Relaxed structures from a DFT study of Mg on W's site at the 1/2⟨111⟩ edge dislocation in W (Im-3m)

They can include metastable forms and reference structures, such as a clean host or a free molecule. Learned potentials proposed many of the starting structures, and made any amorphous part.

The defect in the dipole's cell (MgW608), relaxed in PBEsol with the first 431 atoms held:
609
Lattice="39.8148 0 0 0.4843 31.2347 -2.5757 0 0 7.7272" pbc="T T T"
W 19.298 15.622 -1.289
W 0.711 15.689 -1.291
W 3.355 15.82 -1.294
W 16.659 15.759 -1.286
W 6.01 15.929 -1.294
W 14.012 15.882 -1.284
W 8.679 15.984 -1.291
W 11.351 15.967 -1.287
W 0.592 20.234 -1.29
W 3.272 20.339 -1.292
W 16.762 20.297 -1.286
W 5.967 20.417 -1.292
W 11.377 20.444 -1.288
W 14.076 20.389 -1.286
W 8.672 20.455 -1.29
W 3.152 24.807 -1.289
W 16.925 24.777 -1.291
W 5.909 24.88 -1.291
W 8.663 24.918 -1.29
W 11.415 24.911 -1.289
W 14.168 24.861 -1.289
W 40.011 29.091 -1.287
W 3.028 29.21 -1.289
W 17.08 29.177 -1.29
W 5.849 29.31 -1.29
W 14.257 29.289 -1.29
W 8.653 29.368 -1.291
W 11.45 29.361 -1.29
W 5.374 9.097 -0.057
W 7.901 9.272 -0.063
W 0.574 0.068 -0.001
W 17.627 0.074 -0.002
W 3.426 0.197 -0.001
W 14.772 0.211 -0.003
W 6.273 0.311 -0.003
W 11.928 0.324 0
W 9.102 0.365 -0.002
W 26.237 4.12 -0.001
W 29.012 4.095 0
W 31.789 4.123 0.001
W 23.455 4.192 0
W 34.573 4.195 0
W 20.657 4.295 0.002
W 37.372 4.295 -0.003
W 0.37 4.408 -0.006
W 17.84 4.415 0.005
W 3.21 4.536 -0.01
W 14.991 4.553 0.006
W 6.105 4.687 -0.01
W 12.079 4.715 -0.001
W 9.093 4.819 0
W 23.569 8.638 -0.002
W 26.292 8.576 -0.002
W 29.019 8.553 -0.001
W 31.748 8.574 0.001
W 34.474 8.634 0.002
W 20.855 8.729 0.001
W 37.193 8.722 -0.002
W 18.154 8.838 0.008
W 39.901 8.827 -0.008
W 2.76 8.949 -0.023
W 15.489 8.968 0.026
W 10.375 9.293 0.041
W 29.024 13.022 -0.001
W 31.713 13.048 0.002
W 23.664 13.137 -0.005
W 26.338 13.055 -0.004
W 34.39 13.124 0.003
W 37.052 13.234 0.002
W 21.007 13.252 -0.003
W 18.364 13.384 -0.001
W 39.701 13.363 0
W 2.523 13.502 -0.004
W 15.731 13.528 0.002
W 5.157 13.643 -0.005
W 7.801 13.742 -0.004
W 13.098 13.666 0.002
W 10.452 13.753 0
W 18.472 17.949 0.001
W 39.592 17.923 -0.003
W 2.43 18.047 -0.005
W 5.097 18.148 -0.005
W 15.82 18.071 0.002
W 7.779 18.21 -0.003
W 10.468 18.217 0
W 13.151 18.166 0.002
W 18.644 22.481 -0.005
W 2.308 22.552 -0.002
W 5.031 22.632 -0.004
W 15.933 22.578 -0.001
W 7.758 22.681 -0.003
W 10.486 22.687 -0.001
W 13.212 22.651 0
W 18.875 26.91 -0.005
W 2.158 26.983 0
W 16.072 27.02 -0.002
W 4.952 27.076 -0.002
W 7.733 27.134 -0.003
W 10.508 27.145 -0.002
W 13.285 27.104 -0.001
W 38.972 31.217 -0.001
W 12.895 9.13 0.063
W 7.845 6.914 1.249
W 22.458 2.027 1.288
W 36.509 2.071 1.286
W 19.623 2.152 1.289
W 39.346 2.193 1.285
W 2.385 2.325 1.284
W 16.77 2.29 1.288
W 13.895 2.44 1.286
W 5.261 2.468 1.286
W 8.141 2.579 1.282
W 11.014 2.568 1.288
W 28.098 6.325 1.287
W 30.85 6.332 1.288
W 22.591 6.436 1.289
W 25.346 6.362 1.287
W 33.605 6.383 1.288
W 19.829 6.534 1.292
W 36.365 6.465 1.286
W 17.058 6.646 1.3
W 39.13 6.564 1.281
W 2.091 6.674 1.271
W 4.908 6.789 1.259
W 14.248 6.765 1.31
W 11.331 6.902 1.325
W 25.418 10.831 1.284
W 28.12 10.79 1.286
W 30.826 10.796 1.288
W 33.528 10.847 1.29
W 22.728 10.913 1.284
W 36.219 10.936 1.29
W 20.054 11.022 1.287
W 38.894 11.047 1.287
W 17.401 11.149 1.293
W 1.731 11.175 1.279
W 4.355 11.326 1.27
W 14.775 11.3 1.302
W 6.958 11.479 1.267
W 9.565 11.543 1.288
W 12.173 11.461 1.306
W 22.818 15.442 1.283
W 36.124 15.464 1.291
W 20.178 15.576 1.285
W 38.766 15.598 1.287
W 1.592 15.734 1.284
W 17.539 15.714 1.289
W 14.896 15.844 1.292
W 4.239 15.86 1.281
W 12.24 15.945 1.29
W 6.899 15.955 1.283
W 9.57 15.986 1.287
W 1.483 20.271 1.284
W 17.653 20.261 1.288
W 4.169 20.369 1.283
W 6.868 20.435 1.285
W 12.278 20.431 1.289
W 14.973 20.361 1.29
W 9.574 20.457 1.287
W 1.309 24.746 1.289
W 17.845 24.745 1.283
W 4.072 24.835 1.286
W 15.086 24.836 1.286
W 6.828 24.898 1.285
W 9.58 24.921 1.286
W 12.332 24.899 1.287
W 1.141 29.131 1.288
W 18.025 29.135 1.285
W 3.97 29.246 1.286
W 6.786 29.336 1.285
W 12.383 29.343 1.285
W 15.196 29.255 1.286
W 9.586 29.374 1.285
W 3.644 8.994 2.544
W 6.228 9.16 2.504
W 8.746 9.3 2.54
W 18.579 0.028 2.575
W 1.525 0.112 2.575
W 4.377 0.238 2.574
W 15.724 0.166 2.573
W 7.218 0.338 2.571
W 12.874 0.291 2.574
W 10.042 0.362 2.574
W 27.163 4.106 2.575
W 29.937 4.099 2.576
W 32.716 4.143 2.576
W 24.384 4.164 2.575
W 35.505 4.226 2.575
W 21.591 4.258 2.577
W 38.308 4.331 2.572
W 1.313 4.449 2.568
W 18.781 4.373 2.579
W 15.946 4.505 2.583
W 4.167 4.583 2.566
W 7.089 4.737 2.574
W 13.058 4.661 2.581
W 10.076 4.81 2.566
W 24.476 8.614 2.573
W 27.2 8.563 2.574
W 29.928 8.555 2.576
W 32.656 8.59 2.577
W 21.758 8.696 2.575
W 35.381 8.661 2.577
W 19.052 8.8 2.581
W 38.098 8.755 2.572
W 0.982 8.865 2.564
W 16.375 8.921 2.593
W 13.754 9.07 2.625
W 11.222 9.255 2.642
W 27.232 13.038 2.573
W 29.921 13.024 2.576
W 24.554 13.105 2.571
W 32.607 13.068 2.578
W 21.891 13.211 2.572
W 35.28 13.158 2.579
W 19.244 13.339 2.574
W 37.936 13.276 2.577
W 0.766 13.408 2.574
W 16.608 13.479 2.577
W 3.401 13.55 2.571
W 13.976 13.623 2.578
W 6.037 13.683 2.571
W 11.336 13.732 2.577
W 8.685 13.758 2.573
W 19.353 17.905 2.576
W 0.66 17.966 2.572
W 16.705 18.033 2.577
W 3.317 18.084 2.57
W 14.043 18.138 2.578
W 5.99 18.174 2.571
W 8.675 18.219 2.573
W 11.364 18.205 2.576
W 0.498 22.487 2.577
W 16.838 22.548 2.574
W 3.215 22.581 2.572
W 14.12 22.63 2.576
W 5.939 22.653 2.572
W 8.667 22.688 2.573
W 11.395 22.68 2.575
W 3.09 27.016 2.574
W 17.005 26.986 2.572
W 5.88 27.1 2.573
W 8.658 27.144 2.573
W 11.433 27.137 2.574
W 14.212 27.08 2.574
W 20.015 31.216 2.575
W 3.022 6.712 3.841
W 5.87 6.835 3.829
W 5.223 11.382 3.842
W 7.826 11.514 3.846
W 20.57 2.109 3.864
W 37.454 2.111 3.861
W 0.48 2.236 3.86
W 17.724 2.243 3.864
W 3.342 2.372 3.86
W 14.856 2.39 3.862
W 6.223 2.512 3.862
W 11.973 2.532 3.86
W 9.099 2.584 3.859
W 26.263 6.345 3.862
W 29.015 6.322 3.863
W 31.768 6.345 3.864
W 23.51 6.408 3.863
W 34.524 6.407 3.863
W 20.75 6.499 3.866
W 37.286 6.497 3.86
W 0.238 6.599 3.854
W 17.984 6.607 3.872
W 15.193 6.724 3.884
W 8.96 6.919 3.85
W 12.319 6.864 3.899
W 26.318 10.813 3.861
W 29.022 10.786 3.862
W 31.728 10.808 3.864
W 23.624 10.882 3.859
W 34.427 10.874 3.866
W 20.943 10.983 3.861
W 37.113 10.971 3.865
W 18.283 11.105 3.866
W 39.78 11.088 3.86
W 2.609 11.222 3.852
W 15.648 11.246 3.874
W 13.041 11.413 3.883
W 10.437 11.53 3.874
W 21.058 15.53 3.86
W 37.005 15.508 3.865
W 39.646 15.643 3.862
W 18.419 15.668 3.863
W 2.473 15.778 3.858
W 15.778 15.802 3.867
W 5.124 15.897 3.857
W 13.127 15.916 3.867
W 7.788 15.974 3.86
W 10.46 15.981 3.864
W 18.542 20.222 3.863
W 2.377 20.306 3.859
W 15.868 20.331 3.865
W 5.068 20.395 3.859
W 7.77 20.447 3.861
W 13.178 20.412 3.865
W 10.476 20.453 3.863
W 2.231 24.778 3.863
W 16.005 24.808 3.861
W 4.99 24.859 3.861
W 7.746 24.911 3.861
W 10.498 24.919 3.862
W 13.25 24.882 3.862
W 18.971 29.092 3.86
W 2.086 29.171 3.863
W 16.137 29.217 3.861
W 4.91 29.28 3.861
W 13.319 29.319 3.861
W 7.72 29.356 3.861
W 10.518 29.371 3.861
W 16.676 0.12 5.149
W 5.325 0.277 5.149
W 13.822 0.253 5.149
W 8.161 0.356 5.148
W 36.438 4.259 5.149
W 39.246 4.369 5.146
W 2.259 4.491 5.142
W 5.133 4.634 5.141
W 11.078 4.768 5.137
W 25.384 8.593 5.149
W 39.001 8.79 5.146
W 1.873 8.905 5.135
W 4.513 9.043 5.108
W 7.064 9.223 5.073
W 28.128 13.027 5.149
W 25.445 13.078 5.147
W 22.777 13.173 5.147
W 20.125 13.295 5.148
W 1.645 13.455 5.149
W 4.278 13.598 5.146
W 6.918 13.717 5.147
W 38.711 17.879 5.149
W 1.544 18.008 5.147
W 4.206 18.118 5.146
W 6.884 18.195 5.147
W 17.742 22.515 5.148
W 4.122 22.608 5.147
W 6.848 22.669 5.148
W 17.939 26.949 5.147
W 6.806 27.119 5.148
W 9.583 27.148 5.149
W 15.141 27.052 5.149
W 39.438 0.025 5.15
W 2.475 0.155 5.151
W 10.984 0.347 5.151
W 25.311 4.14 5.151
W 28.088 4.098 5.151
W 30.863 4.108 5.152
W 22.524 4.224 5.152
W 33.644 4.167 5.151
W 19.72 4.334 5.154
W 16.896 4.459 5.158
W 14.028 4.606 5.156
W 8.095 4.783 5.159
W 28.11 8.556 5.15
W 30.838 8.562 5.152
W 33.565 8.611 5.153
W 22.663 8.666 5.15
W 36.287 8.69 5.151
W 19.952 8.763 5.154
W 17.263 8.878 5.163
W 14.616 9.017 5.187
W 12.057 9.2 5.225
W 9.556 9.3 5.156
W 30.817 13.033 5.152
W 33.499 13.094 5.154
W 36.167 13.195 5.154
W 38.819 13.319 5.152
W 17.486 13.431 5.151
W 14.854 13.577 5.154
W 12.218 13.703 5.154
W 9.568 13.762 5.15
W 20.233 17.86 5.15
W 17.589 17.992 5.153
W 14.932 18.106 5.154
W 9.572 18.221 5.15
W 12.259 18.189 5.153
W 1.403 22.52 5.151
W 15.027 22.606 5.151
W 9.577 22.69 5.15
W 12.304 22.668 5.151
W 1.223 26.947 5.152
W 4.022 27.047 5.15
W 12.358 27.123 5.15
W 20.968 31.17 5.151
W 38.021 31.173 5.15
W 35.567 2.032 6.438
W 21.515 2.067 6.44
W 18.675 2.197 6.44
W 38.399 2.151 6.436
W 1.431 2.28 6.436
W 15.814 2.339 6.439
W 4.301 2.42 6.437
W 12.933 2.49 6.436
W 7.182 2.55 6.436
W 10.057 2.582 6.439
W 27.181 6.332 6.438
W 29.933 6.325 6.439
W 24.428 6.383 6.439
W 32.686 6.362 6.44
W 35.444 6.435 6.438
W 21.671 6.467 6.441
W 38.208 6.53 6.435
W 1.163 6.636 6.426
W 18.907 6.569 6.446
W 3.961 6.749 6.413
W 6.849 6.882 6.393
W 27.219 10.799 6.437
W 29.924 10.788 6.439
W 32.629 10.825 6.441
W 21.835 10.947 6.436
W 24.52 10.855 6.435
W 35.324 10.903 6.442
W 38.005 11.008 6.439
W 0.849 11.131 6.433
W 19.167 11.063 6.44
W 16.523 11.196 6.447
W 3.483 11.273 6.424
W 6.089 11.435 6.417
W 8.694 11.537 6.429
W 21.938 15.485 6.435
W 37.886 15.553 6.44
W 16.128 6.685 6.456
W 13.293 6.811 6.466
W 10.273 6.922 6.451
W 13.906 11.357 6.457
W 11.304 11.501 6.455
W 28.19 24.274 -1.369
W 27.295 19.746 -1.306
W 29.905 19.697 -1.28
W 32.513 19.801 -1.265
W 24.695 19.895 -1.308
W 22.075 20.048 -1.298
W 35.119 19.964 -1.274
W 37.751 20.109 -1.284
W 19.43 20.181 -1.29
W 25.269 24.439 -1.323
W 34.642 24.49 -1.268
W 22.456 24.558 -1.305
W 37.436 24.605 -1.275
W 0.389 24.713 -1.285
W 19.686 24.673 -1.297
W 28.524 28.657 -1.297
W 31.41 28.679 -1.283
W 25.652 28.761 -1.29
W 34.294 28.82 -1.284
W 22.77 28.911 -1.292
W 19.917 29.048 -1.291
W 37.164 28.963 -1.285
W 31.759 24.363 -1.237
W 26.553 22.065 -0.068
W 26.379 17.541 -0.005
W 29.029 17.479 -0.001
W 31.681 17.52 0.002
W 34.321 17.64 0.003
W 23.743 17.669 -0.005
W 21.112 17.813 -0.002
W 36.954 17.784 0.001
W 29.05 21.924 -0.014
W 23.983 22.227 -0.034
W 34.097 22.188 0.039
W 36.729 22.335 0.015
W 21.333 22.365 -0.013
W 39.413 22.451 0.004
W 27.493 26.472 0.005
W 30.527 26.507 -0.04
W 33.47 26.606 0.013
W 24.543 26.651 -0.013
W 21.691 26.787 -0.009
W 36.338 26.75 0.009
W 39.166 26.873 0.003
W 27.608 30.896 -0.002
W 30.433 30.88 0.003
W 24.766 30.997 0
W 33.266 30.96 0
W 21.916 31.127 0
W 36.119 31.087 -0.001
W 31.548 22.012 0.071
W 25.277 1.925 1.287
W 28.079 1.872 1.289
W 30.874 1.886 1.288
W 33.685 1.962 1.289
W 25.469 15.329 1.282
W 28.135 15.262 1.284
W 30.808 15.267 1.29
W 33.473 15.343 1.293
W 28.163 19.714 1.271
W 30.78 19.721 1.306
W 25.561 19.836 1.266
W 33.382 19.851 1.309
W 22.951 19.999 1.275
W 35.994 20.014 1.298
W 20.314 20.138 1.284
W 38.634 20.152 1.289
Mg 29.494 24.321 1.286
W 26.212 24.387 1.252
W 32.759 24.396 1.323
W 23.391 24.521 1.264
W 35.575 24.529 1.309
W 20.606 24.636 1.278
W 38.36 24.643 1.295
W 26.603 28.724 1.278
W 29.49 28.658 1.289
W 32.378 28.729 1.298
W 23.727 28.864 1.284
W 35.253 28.87 1.291
W 20.866 29.003 1.285
W 38.115 29.006 1.289
W 27.393 22 2.507
W 24.849 22.175 2.533
W 27.262 17.511 2.572
W 29.914 17.481 2.576
W 24.622 17.623 2.57
W 32.564 17.553 2.579
W 35.199 17.687 2.579
W 21.99 17.766 2.573
W 37.833 17.832 2.575
W 29.888 21.927 2.6
W 32.389 22.079 2.642
W 34.965 22.24 2.606
W 22.223 22.323 2.558
W 19.544 22.442 2.569
W 37.621 22.376 2.585
W 28.451 26.502 2.617
W 31.483 26.477 2.572
W 25.505 26.599 2.563
W 22.637 26.743 2.565
W 34.432 26.659 2.588
W 37.283 26.793 2.582
W 19.81 26.871 2.57
W 40.103 26.911 2.578
W 28.551 30.879 2.574
W 31.375 30.899 2.579
W 25.719 30.955 2.576
W 34.219 31.002 2.576
W 22.867 31.083 2.576
W 37.07 31.13 2.574
W 26.43 19.788 3.841
W 23.825 19.949 3.848
W 27.214 24.356 3.813
W 24.325 24.481 3.842
W 21.53 24.598 3.848
W 26.212 1.902 3.863
W 29.01 1.869 3.864
W 31.809 1.905 3.864
W 23.399 1.991 3.863
W 34.623 1.994 3.864
W 26.357 15.301 3.857
W 29.026 15.256 3.862
W 31.698 15.285 3.867
W 23.701 15.402 3.858
W 34.359 15.38 3.869
W 29.039 19.695 3.857
W 31.648 19.756 3.882
W 34.25 19.91 3.882
W 21.197 20.094 3.856
W 36.872 20.063 3.871
W 39.52 20.194 3.863
W 30.786 24.278 3.945
W 33.699 24.448 3.897
W 36.51 24.567 3.878
W 18.764 24.709 3.858
W 39.282 24.678 3.869
W 27.57 28.674 3.86
W 30.455 28.659 3.874
W 24.686 28.814 3.86
W 33.328 28.767 3.866
W 36.211 28.917 3.867
W 21.818 28.958 3.86
W 39.063 29.049 3.865
W 28.145 17.49 5.149
W 25.5 17.581 5.146
W 22.867 17.719 5.147
W 28.229 21.941 5.085
W 25.71 22.124 5.096
W 23.107 22.277 5.127
W 20.441 22.404 5.142
W 26.477 26.54 5.148
W 23.587 26.699 5.141
W 20.749 26.83 5.144
W 30.798 17.496 5.154
W 33.443 17.595 5.155
W 36.076 17.737 5.154
W 30.712 21.95 5.224
W 33.234 22.138 5.203
W 35.844 22.29 5.172
W 38.514 22.414 5.158
W 29.489 26.391 5.152
W 32.498 26.547 5.155
W 35.388 26.707 5.161
W 38.226 26.834 5.157
W 26.661 30.928 5.152
W 29.492 30.868 5.152
W 32.323 30.932 5.152
W 23.818 31.037 5.152
W 35.168 31.043 5.15
W 27.146 1.884 6.44
W 29.94 1.873 6.44
W 32.744 1.929 6.441
W 24.337 1.958 6.438
W 27.245 15.277 6.435
W 29.917 15.258 6.44
W 32.586 15.313 6.444
W 24.584 15.363 6.433
W 35.242 15.42 6.444
